Relaxed point defects in Sr3Bi2O (Cmcm)

Each is one defect in a periodic cell, named by the atoms that it adds and removes. Nearby atoms may have rearranged, and its site needn't be the most stable one. Unless it was free, the lattice is the bulk crystal's, which may come from another functional.

One Sr vacancy (Bi16O8Sr23), relaxed in r2SCAN+rVV10:
47
Lattice="-5.8292 12.8339 0 1.9431 12.8339 -7.3466 -1.9431 -12.8339 -7.3466" pbc="T T T"
O -1.903 3.795 -12.862
Sr -3.911 5.115 -12.868
Bi -2.325 8.1 -12.93
Bi -5.536 8.178 -12.849
Bi -5.803 12.845 -12.836
Sr -3.857 15.178 -11.066
Sr -1.928 2.359 -11.047
Sr -3.613 10.527 -11.012
Sr -1.949 -2.396 -10.933
Bi 0.068 4.63 -9.256
Sr -1.954 7.556 -9.274
Sr -3.881 20.43 -9.284
Bi -1.894 -8.122 -9.204
Bi -3.918 -0.043 -9.212
Bi -3.976 4.623 -9.236
Sr -5.766 7.67 -9.207
O -3.828 9.097 -9.212
Bi -5.793 12.773 -9.215
Bi -1.729 12.811 -9.21
O -1.952 -3.811 -9.093
O -0.014 8.7 -8.947
Sr -0.009 10.324 -7.468
Sr -5.855 -2.288 -7.412
Sr -5.861 2.348 -7.377
Sr -1.921 2.443 -7.422
Sr -3.852 10.541 -7.418
Sr -3.898 15.191 -7.38
Sr 0.015 15.246 -7.359
Sr -1.95 -2.572 -7.093
Bi -0.176 0.043 -5.57
Bi -3.705 0.064 -5.563
O -1.883 3.849 -5.585
Sr -3.897 5.14 -5.588
Sr 0.018 5.301 -5.6
Bi -5.452 8.122 -5.574
O -3.961 16.604 -5.551
Sr -1.934 -7.593 -5.532
O -5.866 3.761 -5.549
Bi -2.236 8.178 -5.498
Bi -1.982 12.878 -5.494
Sr -1.914 2.504 -3.71
Sr -4.134 10.544 -3.666
Sr -3.961 15.19 -3.719
Bi -0.218 -0.027 -1.862
Bi -3.917 4.643 -1.862
Sr -2.013 7.651 -1.859
O -3.93 9.112 -1.867
